Relaxed structures from a DFT study of Rh(acac)(cod) adsorbed on Rh(111) precovered with 5.1 H per nm²

They can include metastable forms and reference structures, such as a clean host or a free molecule. Learned potentials proposed many of the starting structures, and made any amorphous part.

A slab (C13H27O2Rh101), relaxed in rev-vdW-DF2 with the first 50 atoms held:
143
Lattice="13.4753 0 0 -6.7377 11.67 0 0 0 27.5" pbc="T T F"
Rh 0 1.556 6
Rh 2.695 1.556 6
Rh 5.39 1.556 6
Rh 8.085 1.556 6
Rh 10.78 1.556 6
Rh -1.347 3.89 6
Rh 1.348 3.89 6
Rh 4.043 3.89 6
Rh 6.738 3.89 6
Rh 9.433 3.89 6
Rh -2.695 6.224 6
Rh 0 6.224 6
Rh 2.695 6.224 6
Rh 5.39 6.224 6
Rh 8.085 6.224 6
Rh -4.043 8.558 6
Rh -1.347 8.558 6
Rh 1.348 8.558 6
Rh 4.043 8.558 6
Rh 6.738 8.558 6
Rh -5.39 10.892 6
Rh -2.695 10.892 6
Rh 0 10.892 6
Rh 2.695 10.892 6
Rh 5.39 10.892 6
Rh 1.348 0.778 8.2
Rh 4.043 0.778 8.2
Rh 6.738 0.778 8.2
Rh 9.433 0.778 8.2
Rh 12.128 0.778 8.2
Rh 0 3.112 8.2
Rh 2.695 3.112 8.2
Rh 5.39 3.112 8.2
Rh 8.085 3.112 8.2
Rh 10.78 3.112 8.2
Rh -1.347 5.446 8.2
Rh 1.348 5.446 8.2
Rh 4.043 5.446 8.2
Rh 6.738 5.446 8.2
Rh 9.433 5.446 8.2
Rh -2.695 7.78 8.2
Rh 0 7.78 8.2
Rh 2.695 7.78 8.2
Rh 5.39 7.78 8.2
Rh 8.085 7.78 8.2
Rh -4.043 10.114 8.2
Rh -1.347 10.114 8.2
Rh 1.348 10.114 8.2
Rh 4.043 10.114 8.2
Rh 6.738 10.114 8.2
Rh 4.042 2.328 10.349
Rh 2.691 4.669 10.342
Rh 8.081 -0.001 10.357
Rh -1.341 2.337 10.369
Rh 1.342 2.335 10.366
Rh 6.739 2.332 10.356
Rh 9.439 2.336 10.364
Rh -2.69 4.675 10.37
Rh -0.001 4.685 10.37
Rh 5.391 4.675 10.354
Rh 8.092 4.67 10.359
Rh -4.037 7.004 10.37
Rh -1.341 7.006 10.373
Rh 1.339 7.01 10.364
Rh 4.019 7.002 10.397
Rh 6.728 6.998 10.362
Rh -2.69 9.331 10.37
Rh 0.006 9.333 10.382
Rh 2.679 9.333 10.372
Rh 5.362 9.319 10.398
Rh 8.079 9.331 10.361
Rh -4.047 11.661 10.358
Rh -1.351 11.664 10.36
Rh 4.043 11.668 10.36
Rh 6.732 11.662 10.37
Rh 2.727 1.559 12.538
Rh 8.094 1.58 12.542
Rh 1.352 3.863 12.514
Rh 4.06 3.864 12.504
Rh 6.734 3.89 12.513
Rh 2.715 6.147 12.523
Rh 6.744 8.525 12.536
Rh 2.695 10.923 12.508
Rh 10.766 1.55 12.574
Rh 0.011 1.584 12.586
Rh 5.367 1.583 12.553
Rh -1.309 3.915 12.555
Rh 9.408 3.88 12.574
Rh -2.659 6.216 12.583
Rh 5.393 6.21 12.561
Rh 8.057 6.229 12.552
Rh 4.023 8.541 12.604
Rh -4.066 8.571 12.561
Rh -1.344 8.557 12.563
Rh -5.357 10.867 12.579
Rh -2.722 10.91 12.555
Rh 0.008 10.907 12.565
Rh 5.354 10.869 12.579
Rh 0.05 6.22 12.655
Rh 1.352 8.601 12.675
H 1.386 0.794 13.54
H 6.751 0.816 13.541
H 12.114 0.77 13.548
H 10.768 3.111 13.536
H 9.434 5.428 13.532
H -1.341 10.138 13.538
H 6.73 10.073 13.532
H -2.694 7.766 13.554
O 2.146 5.749 14.491
C 0.927 6.407 14.616
C 0.985 7.877 14.694
O 3.435 8.376 14.66
C 2.124 8.761 14.723
H 7.497 6.162 14.829
H 4.686 3.853 14.861
H 2.67 10.842 14.993
H 0.07 8.324 15.097
Rh 4.007 6.453 15.244
H 6.141 8.061 15.206
H 6.961 3.997 15.295
H -0.077 4.646 15.369
C 1.98 10.092 15.424
H 0.954 10.479 15.368
C 0.019 5.714 15.614
H -0.982 6.166 15.623
C 4.93 4.562 15.672
C 6.98 6.101 15.81
C 5.923 7.178 15.823
C 6.416 4.675 15.979
H 2.928 4.322 16.357
H 2.265 9.962 16.484
C 3.881 4.819 16.579
H 0.459 5.804 16.627
H 7.76 6.313 16.567
C 5.008 7.332 16.89
H 6.605 4.293 16.997
H 4.534 8.314 17.009
C 4.021 5.305 18.003
C 5.042 6.446 18.124
H 3.033 5.664 18.334
H 6.057 6.04 18.259
H 4.282 4.461 18.67
H 4.826 7.048 19.019

A slab (C13H27O2Rh101), relaxed in rev-vdW-DF2 with the first 50 atoms held:
143
Lattice="13.4753 0 0 -6.7377 11.67 0 0 0 27.5" pbc="T T F"
Rh 0 1.556 6
Rh 2.695 1.556 6
Rh 5.39 1.556 6
Rh 8.085 1.556 6
Rh 10.78 1.556 6
Rh -1.347 3.89 6
Rh 1.348 3.89 6
Rh 4.043 3.89 6
Rh 6.738 3.89 6
Rh 9.433 3.89 6
Rh -2.695 6.224 6
Rh 0 6.224 6
Rh 2.695 6.224 6
Rh 5.39 6.224 6
Rh 8.085 6.224 6
Rh -4.043 8.558 6
Rh -1.347 8.558 6
Rh 1.348 8.558 6
Rh 4.043 8.558 6
Rh 6.738 8.558 6
Rh -5.39 10.892 6
Rh -2.695 10.892 6
Rh 0 10.892 6
Rh 2.695 10.892 6
Rh 5.39 10.892 6
Rh 1.348 0.778 8.2
Rh 4.043 0.778 8.2
Rh 6.738 0.778 8.2
Rh 9.433 0.778 8.2
Rh 12.128 0.778 8.2
Rh 0 3.112 8.2
Rh 2.695 3.112 8.2
Rh 5.39 3.112 8.2
Rh 8.085 3.112 8.2
Rh 10.78 3.112 8.2
Rh -1.347 5.446 8.2
Rh 1.348 5.446 8.2
Rh 4.043 5.446 8.2
Rh 6.738 5.446 8.2
Rh 9.433 5.446 8.2
Rh -2.695 7.78 8.2
Rh 0 7.78 8.2
Rh 2.695 7.78 8.2
Rh 5.39 7.78 8.2
Rh 8.085 7.78 8.2
Rh -4.043 10.114 8.2
Rh -1.347 10.114 8.2
Rh 1.348 10.114 8.2
Rh 4.043 10.114 8.2
Rh 6.738 10.114 8.2
Rh 2.69 4.667 10.341
Rh 10.78 -0.001 10.362
Rh -1.341 2.337 10.367
Rh 1.342 2.336 10.371
Rh 4.041 2.327 10.353
Rh 6.737 2.329 10.356
Rh 9.439 2.335 10.363
Rh -2.688 4.671 10.362
Rh 0.001 4.683 10.372
Rh 5.388 4.673 10.352
Rh 8.089 4.67 10.35
Rh -4.037 7.007 10.366
Rh -1.339 7.005 10.371
Rh 1.338 7.01 10.363
Rh 4.017 7.002 10.395
Rh 6.725 7 10.362
Rh -2.69 9.33 10.377
Rh 0.005 9.333 10.383
Rh 2.679 9.333 10.373
Rh 5.361 9.32 10.399
Rh 8.082 9.33 10.368
Rh -4.047 11.658 10.361
Rh -1.352 11.661 10.361
Rh 1.344 11.668 10.356
Rh 6.734 11.662 10.368
Rh 8.097 1.58 12.544
Rh -1.338 3.927 12.548
Rh 1.35 3.877 12.548
Rh 4.075 3.87 12.503
Rh 6.748 3.896 12.508
Rh 9.404 3.913 12.544
Rh 2.715 6.147 12.518
Rh 8.079 6.213 12.526
Rh 6.729 8.513 12.543
Rh 2.696 10.925 12.509
Rh 2.722 1.544 12.553
Rh 0.007 1.56 12.584
Rh 5.368 1.586 12.553
Rh 10.761 1.559 12.582
Rh -2.682 6.198 12.552
Rh 5.395 6.21 12.56
Rh -4.072 8.523 12.592
Rh -1.333 8.543 12.566
Rh 4.025 8.541 12.602
Rh -5.39 10.892 12.57
Rh -2.706 10.928 12.581
Rh 0.011 10.906 12.563
Rh 5.363 10.879 12.575
Rh 0.047 6.222 12.657
Rh 1.355 8.601 12.68
H 6.753 0.819 13.538
H 10.752 3.141 13.535
H -1.325 10.133 13.537
H 6.711 10.085 13.531
H 12.108 0.761 13.563
H 1.367 2.318 13.556
H -2.708 7.727 13.554
H -4.056 10.125 13.554
O 2.134 5.738 14.486
C 0.921 6.407 14.616
C 0.996 7.876 14.698
O 3.451 8.349 14.658
C 2.144 8.747 14.726
H 4.622 3.789 14.844
H 7.511 6.028 14.796
H 2.71 10.824 14.992
H 0.087 8.332 15.105
Rh 4.01 6.411 15.225
H 6.193 7.963 15.17
H 6.902 3.881 15.253
H -0.094 4.656 15.376
C 2.015 10.08 15.426
H 0.993 10.477 15.376
C 4.891 4.498 15.648
C 0.012 5.723 15.618
H -0.986 6.184 15.628
C 6.984 5.983 15.775
C 5.954 7.086 15.788
C 6.381 4.572 15.943
H 2.889 4.309 16.35
H 7.765 6.175 16.536
H 2.306 9.948 16.485
C 3.855 4.783 16.563
H 0.455 5.813 16.63
C 5.049 7.267 16.861
H 6.569 4.183 16.959
H 4.603 8.261 16.98
C 4.018 5.268 17.985
C 5.068 6.383 18.097
H 6.073 5.953 18.227
H 3.041 5.651 18.323
H 4.263 4.418 18.652
H 4.872 6.993 18.991

A slab (C13H27O2Rh101), relaxed in rev-vdW-DF2 with the first 50 atoms held:
143
Lattice="13.4753 0 0 -6.7377 11.67 0 0 0 27.5" pbc="T T F"
Rh 0 1.556 6
Rh 2.695 1.556 6
Rh 5.39 1.556 6
Rh 8.085 1.556 6
Rh 10.78 1.556 6
Rh -1.347 3.89 6
Rh 1.348 3.89 6
Rh 4.043 3.89 6
Rh 6.738 3.89 6
Rh 9.433 3.89 6
Rh -2.695 6.224 6
Rh 0 6.224 6
Rh 2.695 6.224 6
Rh 5.39 6.224 6
Rh 8.085 6.224 6
Rh -4.043 8.558 6
Rh -1.347 8.558 6
Rh 1.348 8.558 6
Rh 4.043 8.558 6
Rh 6.738 8.558 6
Rh -5.39 10.892 6
Rh -2.695 10.892 6
Rh 0 10.892 6
Rh 2.695 10.892 6
Rh 5.39 10.892 6
Rh 1.348 0.778 8.2
Rh 4.043 0.778 8.2
Rh 6.738 0.778 8.2
Rh 9.433 0.778 8.2
Rh 12.128 0.778 8.2
Rh 0 3.112 8.2
Rh 2.695 3.112 8.2
Rh 5.39 3.112 8.2
Rh 8.085 3.112 8.2
Rh 10.78 3.112 8.2
Rh -1.347 5.446 8.2
Rh 1.348 5.446 8.2
Rh 4.043 5.446 8.2
Rh 6.738 5.446 8.2
Rh 9.433 5.446 8.2
Rh -2.695 7.78 8.2
Rh 0 7.78 8.2
Rh 2.695 7.78 8.2
Rh 5.39 7.78 8.2
Rh 8.085 7.78 8.2
Rh -4.043 10.114 8.2
Rh -1.347 10.114 8.2
Rh 1.348 10.114 8.2
Rh 4.043 10.114 8.2
Rh 6.738 10.114 8.2
Rh 8.082 0.003 10.355
Rh -1.343 2.338 10.359
Rh 1.345 2.334 10.361
Rh 4.043 2.329 10.357
Rh 6.735 2.333 10.361
Rh 9.432 2.337 10.363
Rh -2.688 4.675 10.362
Rh 0.003 4.686 10.38
Rh 2.692 4.67 10.351
Rh 5.388 4.674 10.357
Rh 8.088 4.67 10.36
Rh -4.036 7.004 10.368
Rh -1.334 7.002 10.377
Rh 1.339 7.009 10.372
Rh 4.021 7.003 10.398
Rh 6.726 7 10.363
Rh -2.688 9.329 10.371
Rh 0.009 9.328 10.373
Rh 2.68 9.333 10.37
Rh 5.363 9.322 10.396
Rh 8.082 9.328 10.367
Rh -4.047 11.661 10.357
Rh -1.351 11.664 10.355
Rh 4.042 11.668 10.358
Rh 6.735 11.661 10.365
Rh 2.691 1.524 12.547
Rh 10.769 1.579 12.548
Rh -1.348 3.87 12.543
Rh 1.331 3.856 12.534
Rh 4.085 3.869 12.528
Rh 6.724 3.912 12.538
Rh 9.447 3.907 12.547
Rh 2.712 6.158 12.527
Rh 8.079 6.23 12.531
Rh 6.734 8.52 12.54
Rh -1.329 8.585 12.543
Rh -0.02 10.886 12.532
Rh 2.703 10.929 12.504
Rh 0.01 1.572 12.551
Rh 5.363 1.555 12.553
Rh 8.105 1.552 12.573
Rh -2.707 6.207 12.578
Rh 5.396 6.215 12.567
Rh -4.056 8.542 12.586
Rh 4.027 8.553 12.598
Rh -5.389 10.911 12.576
Rh -2.682 10.915 12.552
Rh 5.364 10.883 12.575
Rh 0.077 6.235 12.727
Rh 1.342 8.616 12.683
H 6.734 0.775 13.537
H 12.12 0.792 13.54
H 2.728 3.068 13.514
H 8.107 3.123 13.532
H -1.373 5.409 13.54
H -4.036 10.136 13.547
H 6.716 10.092 13.53
H -2.704 7.764 13.55
O 2.233 5.837 14.522
C 1.002 6.46 14.677
C 1.019 7.932 14.715
O 3.461 8.455 14.654
C 2.147 8.83 14.718
H 7.528 6.185 14.808
H 4.779 3.959 14.961
H 2.668 10.925 14.954
H 0.101 8.369 15.125
H 6.23 8.146 15.171
Rh 4.075 6.556 15.275
C 1.994 10.169 15.401
H 0.962 10.541 15.356
H 7.043 4.054 15.516
H 0.092 4.699 15.541
C 5.008 4.674 15.766
C 0.176 5.774 15.75
H -0.833 6.204 15.811
C 7.058 6.197 15.818
C 6.01 7.283 15.816
C 6.484 4.798 16.108
H 2.997 4.461 16.443
H 7.878 6.449 16.517
H 2.297 10.056 16.459
C 3.95 4.96 16.653
H 0.677 5.908 16.727
C 5.099 7.481 16.878
H 4.638 8.473 16.958
H 6.636 4.524 17.166
C 4.091 5.496 18.059
C 5.11 6.644 18.147
H 6.123 6.251 18.321
H 3.102 5.863 18.379
H 4.353 4.676 18.756
H 4.873 7.284 19.01

A slab (C13H27O2Rh101), relaxed in rev-vdW-DF2 with the first 50 atoms held:
143
Lattice="13.4753 0 0 -6.7377 11.67 0 0 0 27.5" pbc="T T F"
Rh 0 1.556 6
Rh 2.695 1.556 6
Rh 5.39 1.556 6
Rh 8.085 1.556 6
Rh 10.78 1.556 6
Rh -1.347 3.89 6
Rh 1.348 3.89 6
Rh 4.043 3.89 6
Rh 6.738 3.89 6
Rh 9.433 3.89 6
Rh -2.695 6.224 6
Rh 0 6.224 6
Rh 2.695 6.224 6
Rh 5.39 6.224 6
Rh 8.085 6.224 6
Rh -4.043 8.558 6
Rh -1.347 8.558 6
Rh 1.348 8.558 6
Rh 4.043 8.558 6
Rh 6.738 8.558 6
Rh -5.39 10.892 6
Rh -2.695 10.892 6
Rh 0 10.892 6
Rh 2.695 10.892 6
Rh 5.39 10.892 6
Rh 1.348 0.778 8.2
Rh 4.043 0.778 8.2
Rh 6.738 0.778 8.2
Rh 9.433 0.778 8.2
Rh 12.128 0.778 8.2
Rh 0 3.112 8.2
Rh 2.695 3.112 8.2
Rh 5.39 3.112 8.2
Rh 8.085 3.112 8.2
Rh 10.78 3.112 8.2
Rh -1.347 5.446 8.2
Rh 1.348 5.446 8.2
Rh 4.043 5.446 8.2
Rh 6.738 5.446 8.2
Rh 9.433 5.446 8.2
Rh -2.695 7.78 8.2
Rh 0 7.78 8.2
Rh 2.695 7.78 8.2
Rh 5.39 7.78 8.2
Rh 8.085 7.78 8.2
Rh -4.043 10.114 8.2
Rh -1.347 10.114 8.2
Rh 1.348 10.114 8.2
Rh 4.043 10.114 8.2
Rh 6.738 10.114 8.2
Rh 2.692 4.668 10.347
Rh -1.342 2.334 10.363
Rh 1.343 2.333 10.368
Rh 4.04 2.329 10.356
Rh 6.737 2.33 10.356
Rh 9.436 2.332 10.364
Rh -2.692 4.673 10.366
Rh 0.002 4.684 10.37
Rh 5.388 4.675 10.355
Rh 8.088 4.668 10.358
Rh -4.04 7.002 10.368
Rh -1.341 7.002 10.37
Rh 1.341 7.01 10.365
Rh 4.02 7.003 10.4
Rh 6.726 6.997 10.364
Rh -2.69 9.329 10.364
Rh 0.009 9.331 10.374
Rh 2.68 9.335 10.373
Rh 5.361 9.32 10.401
Rh 8.077 9.33 10.361
Rh -4.051 11.664 10.358
Rh -1.35 11.664 10.357
Rh 1.347 11.669 10.359
Rh 4.044 11.666 10.364
Rh 6.732 11.662 10.371
Rh 5.375 1.555 12.548
Rh -1.335 3.905 12.526
Rh 1.325 3.875 12.534
Rh 4.086 3.874 12.525
Rh 6.737 3.893 12.514
Rh 9.432 3.88 12.547
Rh 2.713 6.157 12.53
Rh 6.749 8.523 12.535
Rh -1.344 8.58 12.537
Rh -2.697 10.89 12.529
Rh -0.029 10.881 12.542
Rh 2.697 10.901 12.523
Rh 2.722 1.527 12.57
Rh -0.009 1.582 12.584
Rh 8.075 1.597 12.571
Rh 10.789 1.597 12.573
Rh -2.657 6.205 12.584
Rh 5.394 6.212 12.567
Rh 8.06 6.227 12.557
Rh 4.019 8.546 12.607
Rh -4.051 8.575 12.557
Rh -5.358 10.862 12.58
Rh 5.362 10.866 12.585
Rh 0.048 6.222 12.657
Rh 1.333 8.612 12.681
H 1.378 0.771 13.545
H 6.725 0.796 13.543
H 9.432 0.873 13.531
H 2.744 3.075 13.509
H 9.452 5.42 13.535
H -2.684 7.778 13.542
H 6.734 10.067 13.539
H 12.12 0.797 13.555
O 2.143 5.77 14.502
C 0.919 6.413 14.619
C 0.963 7.882 14.692
O 3.414 8.387 14.666
C 2.102 8.766 14.738
H 7.493 6.198 14.846
H 4.739 3.881 14.889
H 0.047 8.325 15.098
H 2.684 10.812 15.141
Rh 4.011 6.472 15.249
H 6.131 8.099 15.22
H 7.002 4.032 15.384
H -0.075 4.644 15.367
H 0.937 10.489 15.38
C 1.947 10.07 15.486
C 0.012 5.712 15.613
H -0.993 6.157 15.616
C 4.96 4.59 15.703
C 6.987 6.151 15.834
C 5.918 7.215 15.839
C 6.437 4.724 16.036
H 2.948 4.332 16.356
C 3.892 4.84 16.589
H 0.447 5.806 16.627
H 7.772 6.385 16.579
H 2.146 9.879 16.557
C 4.992 7.367 16.898
H 4.51 8.346 17.005
H 6.61 4.378 17.07
C 4.006 5.34 18.011
C 5.016 6.49 18.139
H 3.01 5.692 18.324
H 6.032 6.098 18.294
H 4.264 4.504 18.69
H 4.778 7.098 19.024

A slab (C13H27O2Rh101), relaxed in rev-vdW-DF2 with the first 50 atoms held:
143
Lattice="13.4753 0 0 -6.7377 11.67 0 0 0 27.5" pbc="T T F"
Rh 0 1.556 6
Rh 2.695 1.556 6
Rh 5.39 1.556 6
Rh 8.085 1.556 6
Rh 10.78 1.556 6
Rh -1.347 3.89 6
Rh 1.348 3.89 6
Rh 4.043 3.89 6
Rh 6.738 3.89 6
Rh 9.433 3.89 6
Rh -2.695 6.224 6
Rh 0 6.224 6
Rh 2.695 6.224 6
Rh 5.39 6.224 6
Rh 8.085 6.224 6
Rh -4.043 8.558 6
Rh -1.347 8.558 6
Rh 1.348 8.558 6
Rh 4.043 8.558 6
Rh 6.738 8.558 6
Rh -5.39 10.892 6
Rh -2.695 10.892 6
Rh 0 10.892 6
Rh 2.695 10.892 6
Rh 5.39 10.892 6
Rh 1.348 0.778 8.2
Rh 4.043 0.778 8.2
Rh 6.738 0.778 8.2
Rh 9.433 0.778 8.2
Rh 12.128 0.778 8.2
Rh 0 3.112 8.2
Rh 2.695 3.112 8.2
Rh 5.39 3.112 8.2
Rh 8.085 3.112 8.2
Rh 10.78 3.112 8.2
Rh -1.347 5.446 8.2
Rh 1.348 5.446 8.2
Rh 4.043 5.446 8.2
Rh 6.738 5.446 8.2
Rh 9.433 5.446 8.2
Rh -2.695 7.78 8.2
Rh 0 7.78 8.2
Rh 2.695 7.78 8.2
Rh 5.39 7.78 8.2
Rh 8.085 7.78 8.2
Rh -4.043 10.114 8.2
Rh -1.347 10.114 8.2
Rh 1.348 10.114 8.2
Rh 4.043 10.114 8.2
Rh 6.738 10.114 8.2
Rh -0.002 0.002 10.354
Rh 2.698 -0.001 10.367
Rh 5.39 0 10.373
Rh 8.082 -0.001 10.361
Rh 10.78 0.004 10.37
Rh 1.348 2.333 10.361
Rh 4.044 2.331 10.363
Rh 6.736 2.333 10.363
Rh 9.433 2.334 10.358
Rh 12.125 2.336 10.371
Rh -2.694 4.668 10.365
Rh 0 4.669 10.363
Rh 2.694 4.667 10.355
Rh 5.39 4.668 10.362
Rh 8.085 4.67 10.37
Rh -1.349 7.003 10.36
Rh 1.346 7.003 10.356
Rh 4.044 7.002 10.354
Rh 6.737 7.002 10.365
Rh 9.429 7.001 10.364
Rh -5.389 9.335 10.361
Rh -2.696 9.339 10.365
Rh -0.003 9.339 10.361
Rh 2.695 9.337 10.364
Rh 5.391 9.337 10.362
Rh 0.005 1.529 12.543
Rh 2.678 1.569 12.549
Rh 8.101 1.567 12.53
Rh 1.383 3.903 12.549
Rh 4.03 3.899 12.53
Rh 9.427 3.885 12.538
Rh -2.709 6.24 12.544
Rh 2.69 6.224 12.52
Rh -1.346 8.539 12.549
Rh 1.351 8.546 12.53
Rh 4.044 8.526 12.546
Rh -4.031 8.567 12.548
Rh 6.72 8.578 12.549
Rh -5.403 10.897 12.532
Rh 5.413 10.906 12.549
Rh 5.384 1.602 12.582
Rh 10.77 1.563 12.57
Rh -1.356 3.887 12.57
Rh 6.724 3.877 12.553
Rh 5.353 6.232 12.554
Rh 8.103 6.212 12.581
Rh 0.028 6.255 12.552
Rh -2.734 10.872 12.585
Rh 0.033 10.866 12.579
Rh 2.682 10.89 12.554
H 4.014 0.795 13.546
H 6.762 0.792 13.52
H 0.02 3.092 13.528
H 6.732 5.427 13.543
H -1.347 5.469 13.529
H 8.099 7.782 13.539
H -1.349 10.079 13.545
H 4.056 10.087 13.52
H 9.301 3.679 14.644
H 11.212 1.655 14.681
H -5.557 11.002 15.001
C 10.331 1.876 15.339
H 3.036 11.475 15.287
H 10.919 3.917 15.356
H 6.951 9.569 15.398
C 9.99 3.338 15.477
C 9.517 0.783 15.719
H 7.629 1.825 15.817
C -5.914 10.371 15.844
H 7.495 0.077 15.891
O 12.379 0.008 16.214
C 8.098 0.926 16.247
H -5.042 9.937 16.348
H 8.234 3.562 16.761
C 9.326 3.684 16.823
C 6.711 11.213 16.752
H 9.505 4.747 17.045
Rh 11.005 1.159 17.192
C 8.076 0.969 17.787
C 9.895 2.821 17.937
H 7.162 1.478 18.149
C -6.342 11.427 18.075
H 1.288 11.609 18.173
C 9.312 1.614 18.373
H -5.397 10.97 18.362
H 10.569 3.328 18.635
O 12.075 1.097 18.924
C -0.273 0.496 19.061
H 9.567 1.286 19.387
C 0.344 0.636 20.428
H 1.266 0.052 20.533
H 0.567 1.697 20.617
H 13.095 0.319 21.192
